Relaxed surfaces of Ba6BiAlB6O18 (R-3)

Miller indices refer to the conventional cell with roughly a = 12.7 Å, c = 9.3 Å. A slab's termination, or an adsorbate's site, needn't be the most stable one. Unless it was free, the lattice is the bulk crystal's, which may come from another functional.

A (3-2-12) slab (4 Al, 24 B, 24 Ba, 4 Bi and 72 O atoms), relaxed in r2SCAN+rVV10:
128
Lattice="9.6347 0 0 -3.6133 14.6019 0 0 0 28.9502" pbc="T T F"
O 7.738 7.625 8.448
O 0.006 9.163 8.719
O 5.357 10.971 8.877
Ba 5.332 2.662 9.031
O 9.136 1.047 9.087
O 5.469 5.23 9.237
B -0.934 8.211 9.168
O 3.111 4.724 9.271
B 8.928 2.294 9.542
O 0.383 3.246 9.548
O 2.251 11.447 9.529
B 6.48 11.427 9.453
Ba 4.096 13.437 9.478
Bi 0.011 11.143 9.628
O 4.727 0.279 9.681
Ba 5.692 8.557 9.744
O -2.976 12.765 9.736
B 4.247 5.446 9.758
Ba 1.809 7.579 9.813
Ba 1.852 0.292 9.891
O 7.708 2.719 10.036
Ba 7.982 5.367 10.074
O -2.229 10.541 10.072
Al 1.831 3.96 10.207
O -0.686 7.727 10.459
O 3.265 9.471 10.482
B 3.038 10.823 10.465
O 4.039 6.404 10.744
B 1.106 14.012 10.746
O -0.017 13.253 11.041
O 2.606 2.653 11.114
O 1.163 5.19 11.284
O 4.87 3.315 11.523
O 3.634 11.595 11.485
O 0.556 10.36 11.596
O 2.191 13.99 11.609
B 3.745 2.669 11.953
Ba 6.392 11.755 12.28
B 1.797 5.822 12.369
O 4.657 13.888 12.381
O 0.916 0.032 12.47
O 7.182 6 12.583
O 1.555 7.13 12.63
Ba 6.691 1.766 12.712
O 5.963 9.078 12.714
B 0.422 11.188 12.721
Bi 4.897 5.56 12.837
Al 3.082 12.868 12.826
Ba -0.911 8.372 12.868
B 9.278 0.015 12.971
O 3.687 2.009 13.141
Ba 3.079 9.389 13.062
O 2.575 5.031 13.205
Ba 0.91 2.791 13.284
O 1.526 11.808 13.271
O -0.776 11.216 13.39
O 8.204 4.009 13.491
B 7.895 5.339 13.596
Ba -0.228 13.955 13.588
B 5.863 8.301 13.827
O 8.953 0.866 14.044
O 4.731 7.472 13.998
O 4.064 11.779 14.094
O 2.507 14.091 14.257
O -1.303 6.074 14.694
O 5.499 4.697 14.906
O 6.775 8.385 14.856
O 6.108 12.693 14.952
B 4.976 11.863 15.123
B 6.557 0.224 15.354
Ba 1.432 6.21 15.362
O 6.248 1.553 15.459
O 1.981 8.948 15.56
O 2.243 0.532 15.745
Ba 3.907 2.772 15.667
O -0.322 8.356 15.679
O 1.13 3.553 15.809
Ba -1.875 10.775 15.889
B 5.174 5.547 15.979
Bi 9.555 0.002 16.114
Al 7.756 7.296 16.124
Ba 2.116 11.792 16.083
Ba 7.761 3.796 16.238
B 0.782 8.977 16.229
O 4.875 11.087 16.236
O -0.351 13.035 16.321
O 3.657 14.165 16.367
O 3.902 5.53 16.481
O 6.181 6.277 16.569
B -0.593 14.343 16.581
Ba 4.447 8.409 16.67
B 1.072 2.894 16.998
O -0.987 6.174 17.342
O -0.053 2.248 17.428
O 0.648 9.805 17.354
O 7.205 8.57 17.465
O 3.654 0.373 17.666
O 2.211 2.91 17.836
O 1.222 6.912 17.91
B 0.098 6.152 18.205
O -2.835 13.76 18.206
B -1.834 9.341 18.485
O -2.061 10.694 18.468
O 1.89 12.438 18.491
Al 2.987 1.603 18.743
Ba 6.47 0.196 18.876
O 6.744 2.844 18.914
O 3.433 9.624 18.878
Ba 2.965 5.271 19.06
Ba -0.605 12.586 19.137
B 0.571 0.117 19.193
O 4.18 7.4 19.214
Ba 5.147 11.607 19.207
O 0.09 5.284 19.27
Bi 1.193 9.022 19.322
O 4.435 2.317 19.402
B 5.524 3.269 19.408
O -1.046 8.717 19.421
Ba 6.743 6.727 19.472
B 4.359 8.738 19.498
O 8.983 0.333 19.713
O 1.706 0.838 19.679
B 2.138 11.954 19.782
Ba -0.515 2.901 19.919
O 5.316 4.515 19.863
O 5.482 9.194 20.073
O 1.198 11.002 20.231
O 3.101 12.54 20.502

A (14-50) slab (5 Al, 30 B, 30 Ba, 5 Bi and 90 O atoms), relaxed in r2SCAN+rVV10:
160
Lattice="9.3285 0 0 -3.1095 19.4693 0 0 0 27.7597" pbc="T T F"
O -1.533 11.128 8.027
O 6.671 4.874 8.13
O 5.422 11.569 8.185
B 6.55 10.741 8.413
O 1.593 5.392 8.537
Ba 2.572 18.202 8.518
O 6.364 2.566 8.619
Ba 3.606 9.42 8.658
B 5.964 3.964 8.786
O 2.347 15.856 8.817
B 1.067 6.625 8.876
Bi -0.11 12.471 8.9
O 3.891 14.053 8.938
Ba 3.382 2.159 9.049
O 6.303 9.557 9.063
O -1.351 17.471 9.133
Ba -0.371 4.009 9.188
O -0.262 6.772 9.221
O 1.944 7.658 9.171
B 2.635 14.603 9.264
Al 4.762 12.621 9.399
O -1.418 14.12 9.393
O 1.439 0.376 9.526
B -0.894 18.677 9.498
Ba 6.592 6.988 9.571
Ba 6.013 15.848 9.584
O 4.962 4.199 9.696
O 1.625 10.835 9.715
B 6.605 1.734 9.752
O 0.462 18.853 9.868
O 5.576 0.91 10.08
O 1.788 13.925 10.111
O 4.606 18 10.137
O 7.745 1.891 10.455
O 3.758 11.582 10.457
O 5.952 13.152 10.563
B 2.387 11.33 10.745
B -1.928 13.509 10.668
Ba 2.925 5.723 10.812
O -1.109 12.188 10.764
Ba 0.286 16.066 10.808
O 4.419 8.172 10.909
O 1.84 3.158 10.98
Ba 0.465 8.875 11.083
B 3.822 17.395 11.135
Bi 9.257 0.046 11.227
O 2.518 17.853 11.275
Al 1.465 19.455 11.449
O 8.029 4.971 11.485
O 3.545 1.619 11.586
Ba 6.12 10.526 11.641
B 2.229 2.047 11.689
O -1.731 14.414 11.763
O 4.31 16.333 11.845
B -0.803 6.164 11.945
O 7.692 7.291 11.995
O 1.967 11.405 12.034
O -1.8 17.876 12.049
Ba 5.939 3.355 12.151
B 3.966 8.237 12.196
Ba 3.412 13.776 12.297
O 0.519 6.28 12.361
O 1.349 1.401 12.547
O 2.671 7.881 12.534
O 0.419 18.545 12.697
O 4.714 5.539 12.812
O 5.644 0.712 12.855
B -0.892 18.278 13.039
O 4.689 19.178 13.144
O 4.816 8.749 13.189
Ba -0.249 12.725 13.18
B 6.954 0.799 13.291
O -1.153 10.123 13.321
Ba 0.312 3.728 13.394
O 1.29 15.113 13.357
B 3.851 4.913 13.719
Ba 6.603 15.943 13.691
O 2.549 5.346 13.799
O 5.055 11.983 13.795
O 7.4 1.942 13.919
Al 1.563 6.963 13.857
Bi 6.227 6.963 13.857
O 0.577 8.579 13.916
B -0.725 9.012 13.996
Ba 2.743 17.451 14.024
Ba 2.814 10.198 14.321
O 4.279 3.802 14.393
B 5.5 13.126 14.423
O -1.273 18.281 14.357
Ba 3.375 1.201 14.535
O 7.639 5.176 14.526
O 4.656 14.217 14.57
B 0.908 15.117 14.676
O 7.741 8.387 14.902
O 6.811 13.213 14.86
O -0.403 14.85 15.018
O 0.456 6.044 15.181
O 1.777 12.524 15.168
Ba 9.043 0.149 15.418
O 2.607 7.645 15.354
B -0.84 5.689 15.519
Ba 6.516 10.57 15.564
O 1.159 2.52 15.68
O 4.763 6.634 15.72
O 1.816 15.519 15.665
B 3.929 7.761 15.77
O 5.035 17.062 15.87
B 0.897 11.878 16.026
O 1.748 18.981 15.952
Ba 6.335 3.399 16.073
O -0.419 12.306 16.129
O 4.426 8.955 16.23
Al -1.449 13.94 16.266
O 6.827 15.542 16.44
Bi 3.198 13.88 16.487
Ba 2.661 5.05 16.632
B 5.523 16 16.58
O 1.287 10.767 16.735
O 8.036 5.754 16.806
Ba 0.202 8.202 16.903
Ba -0.269 17.329 16.907
B 5.054 0.417 17.047
O 4.235 1.737 16.951
B 0.739 2.595 16.969
O 6.503 0.773 17.152
O 8.697 2.344 17.258
O 4.709 12.034 17.26
O 1.338 0 17.603
O 6.878 13.016 17.635
O 4.74 15.395 17.578
O -0.446 14.541 17.847
O 1.501 3.09 18
O 7.493 9.727 18.019
B 5.85 12.191 17.963
Ba 5.863 6.937 18.144
Ba 3.332 17.547 18.131
O 1.687 13.55 18.189
B 0.91 14.718 18.217
Al 7.692 1.304 18.316
O 1.435 19.275 18.322
O 1.182 6.267 18.544
O 3.388 7.154 18.493
Ba 3.497 9.916 18.526
B -2.619 18.792 18.45
O 1.368 15.924 18.582
O 6.151 4.368 18.651
Ba -0.256 11.766 18.666
Bi 3.236 1.454 18.815
B 2.059 7.3 18.838
O 5.454 19.342 18.776
B 6.491 9.961 18.929
O -2.33 17.539 18.898
Ba -0.48 4.506 19.056
O 6.091 11.359 19.096
O 1.534 8.534 19.177
Ba 6.774 15.193 19.197
B 5.905 3.184 19.302
O 7.032 2.356 19.529
O 5.783 9.052 19.585
O 4.659 2.797 19.688

A (10-11) slab (4 Al, 24 B, 24 Ba, 4 Bi and 72 O atoms), relaxed in r2SCAN+rVV10:
128
Lattice="7.9887 0 0 -3.631 15.3717 0 0 0 30.1775" pbc="T T F"
O 0.001 11.295 7.438
O -2.134 15.325 7.546
B 1.432 1.068 8.091
O 2.392 9.702 8.21
Al 0.649 10.012 8.323
Ba -0.689 13.279 8.528
O 4.97 0.242 8.62
O -0.189 8.472 8.595
O 1.489 2.167 8.739
O 4.166 8.091 8.689
Ba 4.68 5.689 9.017
B 3.217 8.978 9.031
B 0.065 7.32 9.288
O 1.354 6.837 9.508
B 1.972 14.787 9.453
O 3.381 14.647 9.605
Ba 2.948 12.001 9.729
O -0.998 6.605 9.835
Ba 0.579 4.394 9.882
O 0.469 10.793 9.988
O 5.89 3.495 10.134
O 1.231 13.897 10.231
Ba 3.792 1.667 10.304
Ba -2.072 9.213 10.397
O 3.188 9.369 10.419
O 5.183 11.698 11.12
B 6.447 2.84 11.192
O 2.925 4.13 11.166
B 0.818 10.372 11.243
Bi 0.036 0.054 11.335
O -1.847 13.896 11.305
O 6.118 1.507 11.494
O 4.159 6.159 11.473
Bi 2.21 7.663 11.531
O 0.42 9.082 11.642
B -2.159 12.656 11.856
O -0.655 3.485 12.038
B 3.689 4.944 11.973
O 1.422 11.213 12.129
Ba 0.654 13.77 12.705
O 3.474 13.978 12.655
Ba 6.485 6.053 12.821
O 1.116 5.955 12.893
O 3.157 1.035 12.995
O 5.447 8.655 13.117
O -1.77 12.354 13.167
O 4.053 4.574 13.265
Ba 3.753 11.053 13.414
O 0.835 0.816 13.58
Ba 1.579 3.376 13.558
O 3.104 8.485 13.576
B 2.148 0.386 13.67
B 4.405 8.026 13.745
Ba 5.506 2.261 13.977
Ba -0.303 9.982 14.004
B 3.474 14.231 14.053
B 1.207 6.374 14.216
O -1.182 14.724 14.546
O 4.642 6.979 14.627
O 2.501 15.02 14.59
O 0.304 7.274 14.72
O 4.333 13.522 14.872
O 2.167 5.792 15.034
Al -1.817 12.997 15.012
O 0.011 12.462 15.144
Al 3.996 5.257 15.165
O 5.834 4.732 15.306
O 1.874 10.98 15.458
O -0.322 3.234 15.588
O 3.36 3.53 15.631
O -2.463 11.275 15.55
B 0.972 11.88 15.962
B 6.693 4.023 16.124
Ba 0.304 0.621 16.201
Ba 2.482 8.272 16.173
B -2.226 10.228 16.433
B 3.662 2.497 16.508
O 4.975 2.066 16.597
O -0.925 9.769 16.601
Ba 0.6 14.878 16.62
Ba -1.574 7.201 16.764
O -1.875 13.68 16.912
O 3.949 5.901 17.01
O 4.721 9.599 17.061
O 2.653 1.848 17.183
O 1.062 12.299 17.285
Ba 3.682 12.201 17.357
O 6.693 4.276 17.523
Ba 1.525 4.484 17.472
O 0.757 7.042 18.049
O 2.834 14.77 18.14
B -1.51 13.31 18.205
B 4.338 5.598 18.321
O 1.759 9.173 18.536
Bi -0.031 10.591 18.646
O -0.308 1.376 18.683
O -1.981 12.095 18.705
Bi 5.774 2.829 18.842
O 4.026 4.358 18.873
B 1.361 7.883 18.934
B 7.351 0.042 18.986
O -0.746 14.124 19.012
O 4.985 6.556 19.058
O -1.009 8.885 19.758
Ba 4.251 9.041 19.78
Ba 2.018 1.215 19.873
O 0.948 4.357 19.947
O 4.278 14.759 20.044
O 1.71 7.461 20.189
O 3.177 11.649 20.342
Ba 1.6 13.86 20.295
Ba -0.769 6.253 20.448
O 6.787 3.608 20.572
B 0.207 3.467 20.725
O 0.825 11.417 20.67
B 2.114 10.934 20.889
B -1.038 9.276 21.146
Ba -2.501 12.565 21.161
O 4.321 0.715 21.438
O -1.988 10.163 21.488
O 0.84 2.64 21.557
Ba 2.868 4.975 21.649
O 2.368 9.783 21.583
Al 1.53 8.242 21.854
O -0.214 8.552 21.968
B 4.378 1.814 22.087
O 4.313 2.929 22.631
O 2.178 6.959 22.739

A (3-2-12) slab (6 Al, 36 B, 36 Ba, 6 Bi and 108 O atoms), relaxed in r2SCAN+rVV10 with the first 64 atoms held:
192
Lattice="9.6347 0 0 -3.6133 14.6019 0 0 0 35.1693" pbc="T T F"
O -1.272 6.077 14.642
O 6.816 8.418 14.831
O 6.151 12.574 14.833
O 5.521 4.627 14.967
B 5.007 11.81 15.087
Ba 1.474 6.222 15.33
B 6.585 0.156 15.411
O -0.278 8.352 15.515
O 2.03 8.999 15.524
O 2.273 0.552 15.726
O 6.246 1.46 15.656
O 1.102 3.536 15.825
Ba 3.839 2.786 15.879
Bi 0 0 16.03
B 5.252 5.524 16.006
Al -1.807 7.301 16.03
Ba -1.841 10.824 15.967
Ba 7.862 3.778 16.093
B 0.769 9.078 16.054
O 4.92 11.066 16.235
Ba 2.183 11.816 16.181
O 3.749 14.05 16.334
O -0.225 13.141 16.404
O 3.991 5.603 16.536
O 6.299 6.249 16.545
B -0.563 14.446 16.649
Ba 4.547 8.38 16.73
B 1.014 2.792 16.972
O 0.501 9.975 17.092
O -0.13 2.028 17.227
O -0.795 6.184 17.229
O 7.293 8.525 17.417
O 3.546 0.514 17.752
O 1.999 2.856 17.941
O 1.334 7.011 17.943
O -2.91 13.666 18.077
B 0.19 6.248 18.197
Ba 6.291 0.659 18.44
B -1.846 9.195 18.521
O 4.54 2.79 18.625
O 6.848 3.436 18.634
O 3.477 9.591 18.835
O -2.185 10.5 18.766
O 2.306 12.575 18.935
Ba 5.043 11.825 18.988
Al 3.011 1.738 19.139
Ba 2.977 5.261 19.077
Bi 1.204 9.039 19.139
B -3.178 14.564 19.115
B 5.586 3.515 19.164
Ba -0.569 12.817 19.202
O 0.103 5.504 19.344
Ba 7 6.253 19.291
O -1.069 8.488 19.443
O 4.593 7.579 19.513
O 8.809 0.04 19.645
O 1.482 0.687 19.654
Ba -0.27 2.817 19.839
B 4.254 8.884 19.758
B 2.218 11.831 20.082
O 5.318 4.413 20.202
O 4.022 0.621 20.338
O 1.074 11.067 20.336
O 2.476 2.962 20.527
O 7.743 7.638 8.446
O 0.026 9.168 8.717
O 5.36 10.951 8.914
Ba 5.349 2.656 9.047
O 9.147 1.025 9.094
B -0.911 8.205 9.154
O 3.135 4.713 9.285
O 5.487 5.235 9.258
O 2.255 11.448 9.531
B 6.503 11.403 9.454
Ba 4.115 13.422 9.504
B 8.944 2.27 9.551
O 0.408 3.214 9.565
Bi 0.019 11.147 9.637
O 4.744 0.28 9.711
O -2.931 12.744 9.705
B 4.267 5.428 9.79
Ba 1.836 7.558 9.785
Ba 5.7 8.535 9.76
Ba 1.869 0.285 9.895
O 7.723 2.702 10.037
Ba 8.002 5.346 10.087
O -2.208 10.513 10.074
Al 1.853 3.944 10.215
O -0.634 7.693 10.43
O 3.259 9.461 10.472
B 3.032 10.813 10.47
O 4.053 6.366 10.797
B 1.11 14.01 10.774
O 2.638 2.646 11.13
O -0.016 13.254 11.06
O 1.179 5.186 11.272
O 4.891 3.332 11.54
O 3.616 11.577 11.501
O 0.558 10.384 11.62
O 2.186 13.985 11.649
B 3.771 2.673 11.98
Ba 6.402 11.744 12.271
B 1.796 5.823 12.36
O 4.655 13.859 12.382
O 0.91 0.032 12.461
O 7.159 6.042 12.56
O 1.549 7.127 12.625
O 5.944 9.062 12.698
Ba 6.658 1.756 12.752
Ba -0.922 8.408 12.808
B 0.419 11.191 12.763
Al 3.077 12.844 12.849
B 9.264 0.023 12.942
Bi 4.897 5.536 12.872
Ba 3.091 9.374 13.059
O 3.721 2.026 13.172
O 2.567 5.035 13.208
Ba 0.953 2.776 13.271
O 1.521 11.805 13.324
O 8.233 4.046 13.382
O -0.781 11.209 13.431
B 7.913 5.367 13.529
Ba -0.205 13.963 13.623
B 5.875 8.304 13.825
O 8.923 0.909 13.984
O 4.76 7.465 14.04
O 4.024 11.748 14.124
O 2.511 14.094 14.284
O 4.714 9.547 20.885
O 3.201 11.894 21.045
O 6.079 1.574 21.129
O 1.916 8.131 21.185
B 4.964 0.735 21.345
Ba -2.204 9.678 21.547
B 2.925 3.672 21.64
O -1.629 12.432 21.738
O 2.605 4.993 21.788
O 5.705 11.836 21.845
Ba 0.251 6.263 21.899
O 8.272 4.005 21.961
O 7.118 7.013 21.997
Ba 4.135 14.267 22.111
B 1.575 9.016 22.228
Bi 5.942 3.504 22.298
Al 4.148 10.798 22.32
Ba 2.126 0.631 22.361
Ba 4.181 7.284 22.417
B -2.828 12.451 22.407
O -0.345 1.912 22.544
O 1.282 14.579 22.472
O 3.68 2.997 22.609
O 0.294 9.008 22.709
B -0.592 3.216 22.81
O 2.571 9.782 22.787
Ba 0.824 11.898 22.898
B 7.067 6.366 23.189
O 5.04 9.656 23.52
O -2.967 13.257 23.549
O 5.948 5.708 23.63
O 3.609 12.064 23.668
O 0.025 3.853 23.897
O -1.434 6.394 24.039
O -2.393 10.387 24.11
O 6.786 2.673 24.372
B 6.116 9.631 24.395
O 1.838 1.347 24.739
B 4.193 12.828 24.7
O 3.966 14.18 24.697
Al -0.649 5.096 24.954
Ba 2.837 3.693 25.082
O 3.115 6.337 25.132
O -0.201 13.128 25.095
Ba -0.665 8.754 25.275
Ba 5.139 0.504 25.409
Ba 9.002 1.481 25.385
B 6.572 3.611 25.38
O 6.094 8.759 25.458
O 0.522 10.897 25.464
Bi -2.429 12.494 25.532
O 0.796 5.825 25.604
B 1.895 6.769 25.619
O 4.97 12.194 25.638
Ba 3.111 10.219 25.665
B 0.723 12.238 25.715
O 5.352 3.805 25.911
O 7.704 4.326 25.884
B 2.115 0.834 26.015
Ba 5.49 6.383 26.122
O 1.691 8.014 26.076
O 1.865 12.69 26.256
O -2.436 14.473 26.452
O 3.096 1.401 26.723

A (14-50) slab (8 Al, 48 B, 48 Ba, 8 Bi and 144 O atoms), relaxed in r2SCAN+rVV10 with the first 94 atoms held:
256
Lattice="9.3285 0 0 -3.1095 19.4693 0 0 0 34.9858" pbc="T T F"
O 7.436 1.967 13.982
O 0.519 8.57 14.026
Ba 2.804 17.413 14.046
B -0.786 9.015 14.131
O 4.327 3.795 14.328
Ba 2.804 10.211 14.373
B 5.433 13.093 14.378
O -1.217 18.278 14.43
Ba 3.415 1.202 14.539
O 7.689 5.231 14.539
O 4.579 14.198 14.467
B 0.786 15.155 14.629
O 6.738 13.225 14.815
O 7.689 8.385 15.042
O -0.519 14.842 14.961
O 1.64 12.475 15.126
O 0.519 6.018 15.207
O 2.591 7.635 15.353
B -0.786 5.705 15.54
Ba 9.023 0.189 15.629
O 1.64 15.629 15.63
O 1.217 2.582 15.738
O 4.749 6.662 15.701
B 3.896 7.767 15.79
Ba 6.525 10.649 15.795
O 5.002 17.065 15.841
B 0.786 11.845 16.038
Ba 6.525 3.447 16.123
O -0.519 12.29 16.142
O 1.892 18.893 16.186
Al -1.555 13.907 16.289
Bi 3.11 13.907 16.289
O 4.327 8.92 16.391
O 6.738 15.524 16.435
Ba 2.804 4.897 16.455
B 5.433 15.968 16.539
O 1.217 10.748 16.737
B 5.433 0.577 16.787
O 8.111 5.762 16.839
Ba -0.306 17.164 16.782
O 4.579 1.682 16.876
Ba 0.306 8.155 16.948
O 4.579 12.184 16.947
B 0.786 2.639 17.037
O 6.738 0.709 17.224
O 8.81 2.326 17.37
O 4.579 15.338 17.451
O -1.47 19.428 17.535
O 6.738 12.972 17.616
O -0.519 14.589 17.762
B 5.433 12.659 17.948
O 1.64 3.113 18.039
Ba 5.913 7.142 18.038
O 7.436 9.535 18.147
O 1.64 13.616 18.11
O 5.002 4.549 18.249
B 0.786 14.72 18.199
Ba 3.415 17.602 18.204
B -2.323 18.799 18.447
Ba 3.415 10.4 18.531
O 1.892 6.377 18.595
O 5.7 19.243 18.551
Bi 3.11 1.391 18.697
Al 7.774 1.391 18.697
O 6.738 3.008 18.843
O 1.217 15.874 18.8
B 5.433 3.452 18.948
Ba -0.306 11.851 18.863
O -1.892 17.702 19.145
Ba -0.306 4.648 19.191
B 2.323 7.53 19.195
O 5.002 12.716 19.248
O 1.47 8.635 19.285
B 7.005 9.592 19.446
Ba 6.525 15.108 19.356
O 1.47 19.137 19.356
O 3.628 7.662 19.633
O 5.7 9.279 19.779
O 4.579 2.822 19.86
O 7.859 6.912 19.944
O 6.738 0.456 20.025
O 8.81 2.073 20.171
B 5.433 0.143 20.357
O -1.47 10.067 20.447
Ba 2.804 14.096 20.447
O 1.64 1.1 20.518
B 0.786 2.204 20.608
Ba 3.415 5.086 20.613
O 4.327 16.488 20.556
O 1.892 11.502 20.658
B 7.005 6.283 20.855
Ba 0.306 17.353 20.94
O 5.7 6.727 20.96
O -1.217 13.33 21.004
O -1.556 11.075 8.038
O 6.671 4.852 8.15
O 5.403 11.532 8.182
B 6.525 10.702 8.434
O 1.577 5.411 8.558
Ba 2.602 18.228 8.559
O 6.378 2.544 8.659
Ba 3.578 9.399 8.678
B 5.967 3.945 8.811
O 2.408 15.881 8.823
B 1.035 6.635 8.913
Bi -0.144 12.435 8.892
O 3.887 14.026 8.922
Ba 3.402 2.137 9.093
O 6.27 9.534 9.106
Ba -0.369 4.008 9.197
O -0.297 6.763 9.245
O 1.903 7.668 9.232
B 2.642 14.604 9.235
O -1.344 17.468 9.188
Al 4.746 12.589 9.391
O -1.459 14.085 9.367
O 1.454 0.367 9.607
Ba 6.566 6.973 9.603
Ba 5.997 15.83 9.575
B -0.879 18.669 9.562
O 4.96 4.181 9.714
O 1.588 10.81 9.716
B 6.636 1.724 9.798
O 0.482 18.846 9.919
O 1.76 13.934 10.05
O 5.607 0.907 10.148
O 4.637 18.011 10.185
O 3.722 11.564 10.448
O 7.783 1.883 10.487
O 5.922 13.124 10.565
B 2.354 11.3 10.744
B -1.957 13.491 10.656
Ba 2.916 5.734 10.823
O -1.133 12.173 10.764
Ba 0.279 16.044 10.815
O 1.877 3.148 11.01
O 4.388 8.18 10.952
Ba 0.426 8.892 11.15
B 3.844 17.394 11.164
Bi 9.289 0.041 11.313
O 2.543 17.855 11.315
O 8.041 4.963 11.505
Al 1.501 19.447 11.504
O 3.587 1.617 11.641
B 2.269 2.049 11.733
Ba 6.084 10.515 11.706
O -1.761 14.418 11.731
O 4.32 16.321 11.865
B -0.81 6.161 11.969
O 7.677 7.283 12.011
O 1.936 11.378 12.034
O -1.754 17.882 12.115
Ba 5.973 3.345 12.171
B 3.929 8.238 12.236
Ba 3.359 13.749 12.224
O 0.508 6.291 12.393
O 1.398 1.412 12.604
O 2.624 7.905 12.563
O 4.755 5.555 12.772
O 0.462 18.552 12.766
O 5.687 0.696 12.941
B -0.85 18.272 13.109
O 4.777 8.726 13.242
Ba -0.326 12.697 13.205
O 1.232 15.096 13.333
O 4.742 19.188 13.259
B 7.003 0.804 13.377
Ba 0.328 3.729 13.403
O -1.225 10.107 13.436
B 3.892 4.913 13.657
O 2.585 5.341 13.744
Ba 6.569 15.936 13.681
O 4.996 11.937 13.786
Al 1.551 6.97 13.875
Bi 6.232 6.992 13.874
Bi -0.013 8.306 21.112
Al 4.668 8.328 21.111
O 1.223 3.36 21.2
O 3.634 9.956 21.242
B 2.328 10.385 21.329
Ba 5.869 18.831 21.305
O 7.444 5.19 21.55
Ba 5.891 11.568 21.583
B -0.784 14.493 21.609
O 4.987 0.202 21.653
O 1.442 6.571 21.744
O -1.632 15.579 21.727
Ba 6.545 2.6 21.78
B 3.959 16.494 21.877
O 0.532 14.602 22.045
O 1.464 9.742 22.213
O 2.647 16.215 22.22
O 3.595 7.392 22.423
O 4.821 13.885 22.382
O 5.711 9.006 22.593
Ba 2.86 1.549 22.762
B 2.29 7.059 22.75
Ba 0.246 11.953 22.815
O 4.864 16.884 22.871
O 4.283 3.92 22.952
O 7.871 8.014 22.975
B 7.029 9.136 23.017
O -1.21 18.445 23.121
O 7.98 0.879 23.254
Ba 0.135 4.782 23.28
B 3.95 13.248 23.253
O 2.632 13.68 23.345
O 7.506 10.335 23.48
Al 1.608 15.32 23.482
Bi 6.258 15.257 23.673
O 0.566 16.912 23.671
Ba 5.793 6.405 23.836
B -0.735 17.372 23.822
O 1.831 7.118 24.034
O 4.342 12.149 23.976
O 7.352 3.124 24.222
B 3.865 3.998 24.242
Ba 3.303 9.564 24.163
Ba 2.83 18.723 24.171
B 8.176 1.806 24.33
O 0.297 2.173 24.42
O 2.497 3.734 24.537
O -1.564 13.414 24.499
O 0.612 14.391 24.837
O -1.528 16.756 24.801
O 4.459 1.363 24.936
O 2.628 15.921 25.066
B -0.417 13.573 25.188
O 4.631 4.487 25.269
O 1.259 11.116 25.272
Ba -0.347 8.325 25.382
O 4.765 14.931 25.378
B 3.988 16.097 25.424
Ba -2.888 18.937 25.411
O 7.678 1.212 25.618
Al 1.473 2.709 25.595
O 6.516 8.535 25.741
B 3.577 0.693 25.751
O 4.316 7.63 25.754
Ba 6.588 11.289 25.789
O 4.453 17.299 25.797
O -0.051 5.764 25.88
Ba 2.817 13.16 25.892
O 2.332 1.271 26.064
Bi 6.363 2.863 26.094
B 5.184 8.662 26.073
B 0.252 11.352 26.174
O 0.701 18.885 26.162
Ba 2.641 5.898 26.308
O -0.159 12.753 26.326
O 4.642 9.886 26.427
Ba 0.507 16.539 26.427
B -0.306 4.595 26.552
O 0.816 3.765 26.803
O -0.452 10.445 26.835
O 7.775 4.222 26.947
